Relaxed structures from a DFT study of these cases:
- the reaction Ti* + Hhfac(g) → Ti(hfac)* + H* (on O) at a top Ti atom (originally bonded to 5 O) on bare rutile TiO2(110)
- a top Ti atom (originally bonded to 5 O) carrying 1 hfac (the surface has 1 H on its O atoms) on bare rutile TiO2(110)

They can include metastable forms and reference structures, such as a clean host or a free molecule. Learned potentials proposed many of the starting structures, and made any amorphous part.

A slab (C5F6H14O80Ti36), relaxed in r2SCAN+rVV10 with the first 54 atoms held:
141
Lattice="10.9719 0 0 3.3121 10.4601 0 0 0 30" pbc="T T F"
H 0.693 0.504 6
H 3.074 2.247 6
H 5.455 3.991 6
H 7.835 5.734 6
H 10.216 7.477 6
H 12.597 9.221 6
H 6.201 1.511 6.433
O 2.484 1.582 6.391
O 4.865 3.325 6.391
H 8.581 3.255 6.433
H 10.962 4.998 6.433
O 7.245 5.068 6.391
H 2.371 6.741 6.433
O 9.626 6.812 6.391
H 4.751 8.485 6.433
O 12.007 8.555 6.391
H 7.132 10.228 6.433
O 3.415 10.299 6.391
O 6.676 0.872 7.001
O 9.057 2.615 7.001
O 11.438 4.358 7.001
O 2.846 6.102 7.001
O 5.227 7.845 7.001
O 7.608 9.588 7.001
Ti 0 0 8.27
Ti 5.486 0 8.27
O 9.032 0.152 8.27
O 4.321 1.591 8.27
Ti 2.381 1.743 8.27
Ti 7.867 1.743 8.27
O 11.413 1.895 8.27
O 6.701 3.335 8.27
Ti 4.761 3.487 8.27
Ti 10.247 3.487 8.27
O 2.821 3.639 8.27
O 9.082 5.078 8.27
Ti 1.656 5.23 8.27
Ti 7.142 5.23 8.27
O 5.202 5.382 8.27
O 11.463 6.821 8.27
Ti 4.037 6.973 8.27
Ti 9.523 6.973 8.27
O 7.583 7.125 8.27
O 2.871 8.565 8.27
Ti 6.417 8.717 8.27
Ti 11.903 8.717 8.27
O 9.963 8.869 8.27
O 5.252 10.308 8.27
O 6.676 0.872 9.538
O 9.057 2.615 9.538
O 11.438 4.358 9.538
O 2.846 6.102 9.538
O 5.227 7.845 9.538
O 7.608 9.588 9.538
O 0.03 0.006 10.293
O 2.413 1.754 10.319
O 4.757 3.466 10.318
O 7.148 5.21 10.293
O 9.546 6.965 10.293
O 11.919 8.706 10.293
Ti 8.286 6.134 11.431
Ti 13.095 9.658 11.428
O 8.638 0.701 11.534
Ti 1.221 0.958 11.489
Ti 5.881 4.364 11.483
O 9.498 4.517 11.548
O 4.799 5.933 11.538
O 11.884 6.265 11.545
O 7.191 7.675 11.522
Ti 10.682 7.905 11.463
O 3.289 8.004 11.535
O 9.567 9.414 11.53
O 5.678 9.745 11.549
O 4.742 1.018 11.571
O 11.015 2.453 11.553
Ti 3.538 2.678 11.61
O 7.122 2.768 11.562
O 2.422 4.201 11.571
Ti 2.819 6.156 11.602
Ti 7.579 9.638 11.596
Ti 6.664 0.909 11.671
Ti 9.045 2.651 11.667
Ti 11.413 4.398 11.674
Ti 5.22 7.862 11.683
O 7.169 5.246 12.817
O 9.538 6.971 12.831
O 11.916 8.714 12.834
O 3.313 10.435 12.815
O 2.374 1.728 12.869
O 4.791 3.495 12.861
O 6.708 0.83 13.521
O 9.07 2.61 13.524
O 11.42 4.388 13.526
O 2.848 6.145 13.512
O 5.245 7.832 13.513
O 7.63 9.546 13.507
Ti 7.139 5.238 14.603
Ti 9.534 6.968 14.621
Ti 11.913 8.72 14.623
Ti 3.348 10.431 14.6
O 4.324 1.606 14.816
Ti 2.359 1.787 14.809
Ti 4.792 3.457 14.797
O 2.839 3.622 14.802
O 11.408 1.832 14.891
O 6.732 3.383 14.862
O 5.262 5.389 14.875
Ti 3.962 6.889 14.887
O 7.627 7.105 14.943
Ti 6.524 8.78 14.868
O 5.215 10.284 14.872
Ti 5.536 0.029 14.978
O 9.064 0.097 14.96
Ti 7.911 1.738 14.985
Ti 10.233 3.488 14.999
O 9.071 5.127 14.969
Ti 12.595 5.207 14.985
O 11.442 6.855 14.969
O 2.855 8.583 14.975
O 10.005 8.832 14.973
O 2.876 6.071 16.044
O 7.582 9.63 16.043
O 6.662 0.922 16.07
O 9.067 2.607 16.076
O 11.466 4.318 16.071
O 5.258 7.817 16.106
O 2.455 1.719 16.824
O 4.756 3.455 16.809
H 4.964 8.249 16.915
C 3.081 1.267 17.811
C 5.037 2.747 17.803
F 7.032 4.037 17.886
F 4.665 10.084 17.89
C 4.307 1.681 18.321
C 2.336 0.188 18.623
C 6.289 3.185 18.595
F 7.046 2.142 18.941
F 6.46 9.669 19.033
H 4.695 1.174 19.194
F 1.764 0.735 19.702
F 5.907 3.81 19.724

A slab (C5F6H14O80Ti36), relaxed in r2SCAN+rVV10 with the first 54 atoms held:
141
Lattice="10.9719 0 0 3.3121 10.4601 0 0 0 30" pbc="T T F"
H 0.693 0.504 6
H 3.074 2.247 6
H 5.455 3.991 6
H 7.835 5.734 6
H 10.216 7.477 6
H 12.597 9.221 6
H 6.201 1.511 6.433
O 2.484 1.582 6.391
O 4.865 3.325 6.391
H 8.581 3.255 6.433
H 10.962 4.998 6.433
O 7.245 5.068 6.391
H 2.371 6.741 6.433
O 9.626 6.812 6.391
H 4.751 8.485 6.433
O 12.007 8.555 6.391
H 7.132 10.228 6.433
O 3.415 10.299 6.391
O 6.676 0.872 7.001
O 9.057 2.615 7.001
O 11.438 4.358 7.001
O 2.846 6.102 7.001
O 5.227 7.845 7.001
O 7.608 9.588 7.001
Ti 0 0 8.27
Ti 5.486 0 8.27
O 9.032 0.152 8.27
O 4.321 1.591 8.27
Ti 2.381 1.743 8.27
Ti 7.867 1.743 8.27
O 11.413 1.895 8.27
O 6.701 3.335 8.27
Ti 4.761 3.487 8.27
Ti 10.247 3.487 8.27
O 2.821 3.639 8.27
O 9.082 5.078 8.27
Ti 1.656 5.23 8.27
Ti 7.142 5.23 8.27
O 5.202 5.382 8.27
O 11.463 6.821 8.27
Ti 4.037 6.973 8.27
Ti 9.523 6.973 8.27
O 7.583 7.125 8.27
O 2.871 8.565 8.27
Ti 6.417 8.717 8.27
Ti 11.903 8.717 8.27
O 9.963 8.869 8.27
O 5.252 10.308 8.27
O 6.676 0.872 9.538
O 9.057 2.615 9.538
O 11.438 4.358 9.538
O 2.846 6.102 9.538
O 5.227 7.845 9.538
O 7.608 9.588 9.538
O 2.387 1.715 10.317
O 4.772 3.464 10.294
O 7.162 5.22 10.294
O 9.539 6.964 10.293
O 11.939 8.718 10.294
O 3.352 10.456 10.318
Ti 5.997 4.268 11.438
Ti 10.799 7.8 11.431
O 8.642 0.705 11.542
Ti 3.58 2.518 11.483
O 7.125 2.768 11.54
O 2.429 4.188 11.539
O 9.497 4.514 11.537
O 4.805 5.922 11.527
Ti 8.395 6.035 11.46
O 11.889 6.261 11.532
O 7.193 7.667 11.536
O 9.577 9.415 11.536
Ti 13.21 9.553 11.492
Ti 1.254 0.8 11.601
O 4.75 1.019 11.562
O 11.013 2.446 11.559
Ti 9.113 2.547 11.598
Ti 2.903 6.042 11.6
O 3.297 7.988 11.557
O 5.679 9.731 11.583
Ti 6.716 0.818 11.671
Ti 11.478 4.32 11.686
Ti 5.283 7.787 11.669
Ti 7.661 9.531 11.667
O 4.793 3.493 12.822
O 7.154 5.227 12.833
O 9.539 6.964 12.831
O 11.899 8.701 12.82
O 2.415 1.748 12.859
O 3.314 10.437 12.865
O 6.707 0.856 13.525
O 9.055 2.628 13.506
O 11.435 4.39 13.512
O 2.859 6.072 13.507
O 5.267 7.782 13.523
O 7.66 9.535 13.523
Ti 4.782 3.46 14.609
Ti 7.145 5.233 14.623
Ti 9.55 6.953 14.621
Ti 11.931 8.703 14.607
Ti 0.002 0.009 14.803
Ti 2.392 1.739 14.786
O 11.437 1.882 14.792
O 5.262 10.318 14.823
O 9.033 0.083 14.89
O 4.352 1.623 14.868
Ti 10.156 3.421 14.863
O 2.887 3.631 14.888
Ti 1.768 5.293 14.885
O 2.844 8.549 14.86
Ti 7.837 1.713 14.997
O 6.703 3.366 14.959
O 9.082 5.094 14.954
O 5.262 5.341 14.964
O 11.45 6.82 14.951
Ti 4.093 6.989 14.983
O 7.636 7.071 14.982
Ti 6.448 8.721 14.978
O 10.003 8.799 14.967
Ti 8.82 10.428 14.988
O 9.108 2.571 16.036
O 2.873 6.082 16.042
O 6.687 0.845 16.075
O 11.484 4.299 16.105
O 5.221 7.887 16.071
O 7.595 9.62 16.071
O 2.329 1.751 16.827
H 11.859 3.768 16.818
O 3.385 10.454 16.815
C 2.646 1 17.788
F 4.681 2.228 17.824
C 4.011 9.972 17.788
F 13.227 8.372 17.87
C 5.25 10.374 18.286
C 3.906 1.432 18.566
C 3.258 8.886 18.585
F 4.63 0.39 18.974
F 4.065 7.893 18.964
H 5.658 9.84 19.132
F 3.529 2.128 19.656
F 13.706 9.439 19.694

A slab (C5F6H14O80Ti36), relaxed in r2SCAN+rVV10 with the first 54 atoms held:
141
Lattice="10.9719 0 0 3.3121 10.4601 0 0 0 30" pbc="T T F"
H 0.693 0.504 6
H 3.074 2.247 6
H 5.455 3.991 6
H 7.835 5.734 6
H 10.216 7.477 6
H 12.597 9.221 6
H 6.201 1.511 6.433
O 2.484 1.582 6.391
O 4.865 3.325 6.391
H 8.581 3.255 6.433
H 10.962 4.998 6.433
O 7.245 5.068 6.391
H 2.371 6.741 6.433
O 9.626 6.812 6.391
H 4.751 8.485 6.433
O 12.007 8.555 6.391
H 7.132 10.228 6.433
O 3.415 10.299 6.391
O 6.676 0.872 7.001
O 9.057 2.615 7.001
O 11.438 4.358 7.001
O 2.846 6.102 7.001
O 5.227 7.845 7.001
O 7.608 9.588 7.001
Ti 0 0 8.27
Ti 5.486 0 8.27
O 9.032 0.152 8.27
O 4.321 1.591 8.27
Ti 2.381 1.743 8.27
Ti 7.867 1.743 8.27
O 11.413 1.895 8.27
O 6.701 3.335 8.27
Ti 4.761 3.487 8.27
Ti 10.247 3.487 8.27
O 2.821 3.639 8.27
O 9.082 5.078 8.27
Ti 1.656 5.23 8.27
Ti 7.142 5.23 8.27
O 5.202 5.382 8.27
O 11.463 6.821 8.27
Ti 4.037 6.973 8.27
Ti 9.523 6.973 8.27
O 7.583 7.125 8.27
O 2.871 8.565 8.27
Ti 6.417 8.717 8.27
Ti 11.903 8.717 8.27
O 9.963 8.869 8.27
O 5.252 10.308 8.27
O 6.676 0.872 9.538
O 9.057 2.615 9.538
O 11.438 4.358 9.538
O 2.846 6.102 9.538
O 5.227 7.845 9.538
O 7.608 9.588 9.538
O 2.387 1.713 10.326
O 4.776 3.456 10.299
O 7.174 5.208 10.296
O 9.553 6.946 10.294
O 11.944 8.706 10.296
O 3.354 10.455 10.323
Ti 5.932 4.349 11.431
Ti 10.7 7.935 11.436
Ti 3.499 2.614 11.501
O 2.416 4.184 11.521
Ti 11.373 4.462 11.454
O 4.812 5.917 11.533
Ti 8.291 6.173 11.465
O 7.192 7.668 11.519
O 9.575 9.417 11.517
Ti 13.155 9.633 11.488
O 8.643 0.7 11.553
Ti 1.173 0.919 11.62
O 4.746 1.025 11.581
O 11.025 2.456 11.551
O 7.131 2.769 11.575
O 9.518 4.518 11.583
O 11.879 6.244 11.579
O 3.294 7.983 11.586
O 5.677 9.736 11.598
Ti 6.684 0.904 11.676
Ti 9.078 2.603 11.739
Ti 2.868 6.076 11.733
Ti 5.206 7.859 11.673
Ti 7.583 9.639 11.668
O 4.78 3.505 12.828
O 7.162 5.225 12.833
O 9.529 6.978 12.83
O 11.902 8.689 12.82
O 2.386 1.79 12.889
O 14.277 10.453 12.871
H 1.16 3.407 13.421
O 6.714 0.834 13.527
O 11.577 4.204 13.508
O 5.283 7.768 13.522
O 7.678 9.515 13.512
O 9.074 2.599 13.558
O 2.886 6.044 13.555
Ti 4.768 3.484 14.615
Ti 7.174 5.192 14.62
Ti 9.558 6.94 14.619
Ti 11.969 8.655 14.605
Ti 10.953 0.044 14.812
O 5.269 10.279 14.792
O 9.039 0.058 14.894
Ti 2.488 1.618 14.889
O 4.388 1.604 14.851
O 11.471 1.86 14.853
O 9.112 5.067 14.921
O 11.467 6.777 14.905
O 2.86 8.527 14.859
Ti 7.851 1.709 15.02
O 6.714 3.346 14.96
O 2.904 3.59 14.95
O 5.283 5.326 14.969
Ti 4.089 6.973 15.004
O 7.654 7.038 14.996
Ti 6.468 8.675 14.97
O 10.029 8.767 14.992
Ti 8.859 10.385 14.982
Ti 10.239 3.434 15.098
Ti 1.736 5.218 15.109
O 6.697 0.819 16.079
O 9.088 2.531 16.124
O 11.473 4.319 16.106
O 2.914 6.091 16.128
O 5.243 7.872 16.072
O 7.602 9.606 16.056
O 3.403 10.413 16.811
O 2.433 1.575 16.862
C 3.963 9.916 17.814
C 2.668 0.844 17.861
F 4.739 1.999 17.948
F 13.064 8.451 17.857
C 5.194 10.275 18.36
C 3.142 8.853 18.578
C 3.928 1.222 18.666
F 3.883 7.788 18.886
F 4.606 0.142 19.06
H 5.538 9.748 19.239
F 13.652 9.383 19.723
F 3.563 1.905 19.765
